Relaxed point defects in AuO (C2/m)

Each is one defect in a periodic cell, named by the atoms that it adds and removes. Nearby atoms may have rearranged, and its site needn't be the most stable one. Unless it was free, the lattice is the bulk crystal's, which may come from another functional.

One interstitial Se atom (Au30O30Se), relaxed in r2SCAN+rVV10:
61
Lattice="-7.4804 0 5.8141 -1.9895 7.6505 -6.2675 -1.9895 -7.6505 -6.2675" pbc="T T T"
O -5.053 0.037 -10.717
Au -4.609 -1.538 -9.503
Au -4.587 1.544 -9.451
O -4.205 -3.061 -8.226
O -4.198 -0.014 -8.227
O -4.14 3.061 -8.179
Au -8.282 -1.525 -6.666
Au -8.192 1.472 -6.656
Au -5.212 -3.072 -6.475
Au -5.202 0.008 -6.475
Au -5.177 3.085 -6.443
Au -2.06 -7.339 -6.167
Au -2.143 -4.45 -6.232
Au -2.231 -1.533 -6.235
Au -2.13 1.387 -6.238
Au -2.087 4.275 -6.166
O -9.301 -1.529 -4.928
O -9.201 1.442 -4.901
O -6.24 -3.078 -4.734
O -6.232 0.027 -4.737
O -6.216 3.106 -4.704
O -3.034 -4.554 -4.416
O -3.122 -1.538 -4.39
O -3.025 1.481 -4.425
O -3.082 4.536 -4.444
Au -8.985 -2.999 -3.572
Au -8.977 -0.059 -3.575
Au -5.778 -4.603 -3.482
Au -5.82 -1.524 -3.492
Au -5.782 1.559 -3.485
Au -8.884 2.895 -3.515
Au -5.783 4.607 -3.429
Au -2.597 3.033 -3.186
Au -2.619 -3.056 -3.136
Au -2.614 -0.016 -3.141
O -5.321 -3.067 -2.277
O -5.295 0.024 -2.29
Au -8.462 6.119 -2.293
O -5.294 -6.116 -2.208
O -8.68 -4.404 -2.192
O -8.75 -1.527 -2.218
O -8.666 1.354 -2.2
O -5.315 3.073 -2.204
O -5.298 6.128 -2.167
O -8.468 4.138 -2.042
O -2.219 -1.533 -1.856
O -2.126 1.52 -1.924
Au -6.064 0.206 -0.452
Au -6.108 -3.254 -0.448
Au -6.23 3.125 -0.387
Au -3.152 1.508 -0.18
Au -3.269 -1.526 -0.148
O -6.982 -3.311 1.398
O -6.9 0.249 1.409
O -7.218 3.141 1.378
Se -7.524 -1.51 1.617
O -4.27 -1.523 1.6
O -4.191 1.498 1.556
Au -3.775 -0.002 2.835
Au -6.866 1.697 2.765
O -6.427 0.453 4.234
